Relaxed point defects in BaPd5Sb2 (Immm)

Each is one defect in a periodic cell, named by the atoms that it adds and removes. Nearby atoms may have rearranged, and its site needn't be the most stable one. Unless it was free, the lattice is the bulk crystal's, which may come from another functional.

One interstitial C atom (Ba2CPd10Sb4), relaxed in r2SCAN with the lattice free:
17
Lattice="2.5959 -3.6248 5.0298 -2.1823 -3.6182 -5.1886 4.711 -0.478 -10.195" pbc="T T T"
Pd 4.61 -3.655 -10.526
C 2.598 -3.992 -10.334
Ba 5.144 -7.589 -10.058
Pd 2.398 -2.542 -8.87
Pd 2.996 -5.258 -8.776
Sb 5.32 -4.007 -8.023
Sb -0.128 -3.307 -7.803
Pd 4.795 -6.35 -6.861
Pd 4.98 -1.823 -6.609
Ba 2.647 -4.019 -5.579
Pd 2.768 -0.709 -4.953
Pd 0.038 -1.577 -2.886
Sb 0.613 -4.198 -2.669
Sb 4.654 -3.983 -2.426
Pd 2.629 -2.31 -2.398
Pd 2.542 -4.83 -0.932
Pd 2.721 -2.682 0.679

One interstitial B atom (BBa2Pd10Sb4), relaxed in r2SCAN with the lattice free:
17
Lattice="2.5294 -3.6885 5.1179 -2.1328 -3.5867 -5.2073 4.6647 -0.365 -10.3244" pbc="T T T"
Pd 2.413 -4.792 -11.234
Pd 2.632 -2.646 -9.582
Pd 2.53 -5.195 -8.278
Sb 0.482 -3.519 -8.12
Sb 4.555 -3.32 -7.782
Pd 5.043 -5.931 -7.42
Pd 2.41 -6.928 -5.538
Ba 2.435 -3.522 -4.993
Pd 0.325 -5.815 -3.641
Pd 0.308 -1.227 -3.588
Sb 5.151 -4.22 -2.709
Sb -0.102 -3.555 -2.372
Pd 2.584 -4.946 -1.732
Pd 2.204 -2.259 -1.696
Ba 0.474 -7.239 -0.381
B 2.521 -3.587 -0.083
Pd 0.499 -3.833 0.164

One Ba vacancy (Ba7Pd40Sb16), relaxed in r2SCAN:
63
Lattice="-8.557 7.294 0 0 -7.294 -10.7278 -17.1141 -14.588 -21.4555" pbc="T T T"
Pd -21.416 -13.228 -28.358
Ba -14.959 -18.235 -26.819
Pd -19.286 -14.588 -26.741
Pd -21.369 -13.228 -25.281
Pd -17.114 -15.98 -25.246
Pd -17.114 -13.196 -25.246
Sb -19.163 -14.588 -24.148
Sb -15.065 -14.588 -24.148
Sb -21.393 -10.941 -24.012
Sb -17.114 -10.858 -24.032
Pd -19.22 -12.266 -22.974
Pd -15.008 -12.266 -22.974
Pd -23.565 -9.617 -22.974
Pd -19.28 -9.533 -22.951
Ba -12.881 -14.588 -21.456
Pd -17.114 -10.822 -21.456
Pd -10.723 -12.349 -19.96
Pd -19.28 -9.533 -19.96
Pd -14.948 -9.533 -19.96
Pd -15.008 -12.266 -19.937
Sb -17.114 -10.858 -18.879
Sb -12.836 -10.941 -18.899
Sb -19.247 -7.294 -18.602
Sb -14.981 -7.294 -18.602
Pd -12.812 -8.654 -17.63
Pd -12.812 -5.934 -17.63
Pd -17.114 -8.649 -17.469
Pd -17.114 -5.939 -17.469
Pd -10.729 -7.294 -16.17
Ba -10.712 -10.941 -16.092
Ba -6.402 -10.941 -16.092
Pd -14.943 -7.294 -16.014
Pd -8.557 -8.649 -14.714
Pd -8.557 -5.939 -14.714
Pd -12.859 -8.654 -14.553
Pd -12.859 -5.934 -14.553
Sb -10.69 -7.294 -13.582
Sb -6.424 -7.294 -13.582
Sb -8.557 -3.73 -13.304
Sb -12.836 -3.647 -13.285
Pd -10.723 -5.055 -12.223
Pd -6.391 -5.055 -12.223
Pd -10.663 -2.322 -12.246
Pd -14.948 -2.239 -12.223
Ba -8.557 -7.294 -10.728
Ba -4.233 -7.294 -10.728
Pd -8.557 -3.766 -10.728
Pd -12.836 -3.647 -10.728
Pd -6.391 -5.055 -9.232
Pd -2.106 -4.972 -9.209
Pd -10.663 -2.322 -9.209
Pd -6.451 -2.322 -9.209
Sb -8.557 -3.73 -8.152
Sb -4.279 -3.647 -8.171
Sb -10.606 0 -8.035
Sb -6.508 0 -8.035
Pd -8.557 -1.392 -6.938
Pd -4.302 -1.36 -6.902
Pd -8.557 1.392 -6.938
Ba -2.155 -3.647 -5.364
Pd -6.385 0 -5.442
Pd -4.255 -1.36 -3.826
Pd -4.279 3.647 0

One Pd vacancy (Ba8Pd39Sb16), relaxed in r2SCAN:
63
Lattice="-8.557 7.294 0 0 -7.294 -10.7278 -17.1141 -14.588 -21.4555" pbc="T T T"
Sb -17.114 -18.615 -29.464
Pd -21.361 -13.547 -27.658
Pd -18.638 -14.724 -26.76
Ba -23.572 -10.962 -26.719
Pd -17.114 -13.253 -24.903
Pd -17.114 -15.943 -24.778
Pd -21.4 -12.898 -24.831
Sb -14.819 -14.573 -24.269
Sb -21.408 -10.418 -23.952
Sb -17.114 -11.011 -23.759
Pd -19.326 -12.266 -22.899
Pd -14.902 -12.266 -22.899
Pd -23.598 -9.5 -22.779
Pd -19.209 -9.513 -22.775
Pd -12.794 -10.922 -21.359
Ba -21.381 -7.33 -21.355
Ba -17.114 -7.282 -21.383
Pd -17.114 -10.879 -21.252
Pd -14.967 -12.376 -19.994
Pd -10.633 -12.383 -19.92
Pd -19.26 -9.671 -19.805
Pd -14.968 -9.671 -19.805
Sb -12.814 -11.421 -18.764
Sb -19.381 -7.351 -18.509
Sb -14.847 -7.351 -18.509
Pd -17.114 -8.775 -18.087
Pd -12.819 -8.941 -17.902
Pd -17.114 -6.01 -17.904
Pd -12.867 -6.253 -16.931
Pd -15.59 -7.43 -16.032
Pd -10.028 -7.383 -16.012
Ba -19.21 -3.63 -15.953
Ba -15.019 -3.63 -15.953
Pd -12.84 -8.297 -15.104
Pd -8.557 -5.981 -14.088
Pd -12.828 -5.604 -14.103
Pd -8.557 -8.673 -14.004
Sb -10.861 -7.292 -13.543
Sb -6.254 -7.292 -13.543
Sb -12.82 -3.124 -13.225
Sb -8.557 -3.682 -13.09
Pd -10.731 -4.977 -12.163
Pd -6.383 -4.977 -12.163
Pd -10.63 -2.206 -12.051
Pd -15.019 -2.219 -12.047
Pd -8.557 -3.612 -10.581
Pd -4.32 -3.628 -10.631
Ba -12.847 -0.036 -10.627
Ba -8.557 0.046 -10.645
Pd -2.147 -5.082 -9.266
Pd -6.481 -5.089 -9.192
Pd -10.707 -2.32 -9.051
Pd -6.407 -2.32 -9.051
Sb -8.557 -3.627 -8.06
Sb -4.3 -4.127 -8.036
Sb -10.845 0.054 -7.739
Sb -6.27 0.054 -7.739
Pd -8.557 -1.166 -7.336
Pd -4.295 -1.647 -7.175
Pd -7.086 -0.089 -5.284
Ba -10.656 3.626 -5.263
Pd -4.274 -1.003 -4.376
Sb -2.295 0.015 -2.813

One Sb vacancy (Ba8Pd40Sb15), relaxed in r2SCAN:
63
Lattice="-8.557 7.294 0 0 -7.294 -10.7278 -17.1141 -14.588 -21.4555" pbc="T T T"
Sb -17.211 -18.366 -29.638
Pd -21.193 -13.252 -28.216
Pd -19.087 -14.588 -26.702
Ba -23.532 -11.022 -26.735
Pd -17.056 -16 -25.224
Pd -21.187 -13.231 -25.224
Pd -17.056 -13.176 -25.224
Sb -14.975 -14.588 -24.192
Sb -19.075 -14.588 -24.056
Sb -21.252 -11.004 -23.851
Sb -17.255 -10.878 -23.851
Pd -14.975 -12.199 -23.336
Pd -23.532 -9.683 -23.336
Pd -19.177 -12.321 -22.714
Pd -19.329 -9.561 -22.714
Pd -16.445 -10.886 -21.386
Pd -13.505 -10.886 -21.386
Ba -21.58 -7.294 -21.069
Pd -10.582 -12.331 -19.961
Pd -19.139 -9.551 -19.961
Pd -14.975 -9.728 -19.354
Pd -14.975 -12.565 -18.958
Sb -12.739 -11.072 -18.91
Sb -19.097 -7.294 -18.605
Sb -14.975 -7.294 -18.587
Pd -17.061 -8.722 -17.541
Pd -12.888 -8.722 -17.541
Pd -17.061 -5.866 -17.541
Pd -12.888 -5.866 -17.541
Ba -6.418 -10.86 -16.007
Pd -14.975 -7.294 -16.028
Pd -10.863 -7.294 -15.974
Ba -19.253 -3.647 -16.042
Pd -12.894 -8.706 -14.497
Pd -8.763 -8.651 -14.497
Pd -12.894 -5.882 -14.497
Pd -8.763 -5.937 -14.497
Sb -6.418 -7.294 -14.411
Sb -10.874 -7.294 -13.328
Sb -8.698 -3.71 -13.124
Sb -12.695 -3.584 -13.124
Pd -6.418 -5.147 -12.888
Pd -14.975 -2.147 -12.888
Pd -10.772 -5.027 -11.986
Pd -10.62 -2.267 -11.986
Ba -8.385 -7.294 -10.888
Ba -4.45 -7.294 -10.888
Pd -7.888 -3.702 -10.658
Pd -4.948 -3.702 -10.658
Ba -8.37 0 -10.341
Pd -2.254 -5.037 -9.233
Pd -10.811 -2.257 -9.233
Pd -6.418 -4.86 -8.626
Sb -8.654 -3.516 -8.183
Sb -4.182 -3.516 -8.183
Pd -6.418 -2.023 -8.23
Sb -10.853 0 -7.877
Pd -8.757 -1.336 -6.76
Pd -4.079 -1.336 -6.76
Pd -8.757 1.336 -6.76
Pd -6.418 0 -6.268
Ba -10.696 3.647 -5.314
Pd -4.073 -1.357 -3.769

One interstitial H atom (Ba2HPd10Sb4), relaxed in r2SCAN with the lattice free:
17
Lattice="2.7396 -3.2894 5.4287 0.09 -7.0995 -0.3948 3.7151 -0.623 -10.5814" pbc="T T T"
Sb 3.791 -4.388 -8.06
Pd 3.801 -1.947 -6.994
Pd 3.736 -6.432 -6.276
H 4.143 -2.577 -5.384
Pd 4.687 -8.577 -4.535
Sb 2.313 -7.054 -3.831
Pd 4.652 -5.955 -3.484
Sb 4.595 -3.531 -2.457
Pd 2.183 -4.964 -2.227
Pd 2.16 -2.234 -2.218
Pd 3.563 -3.383 -0.138
Ba 4.343 -6.912 0.083
Pd 0.893 -3.603 0.065
Pd 2.523 -9.149 1.694
Pd 2.506 -4.76 2.058
Sb 2.423 -7.026 3.259
Ba 2.8 -3.511 5.188
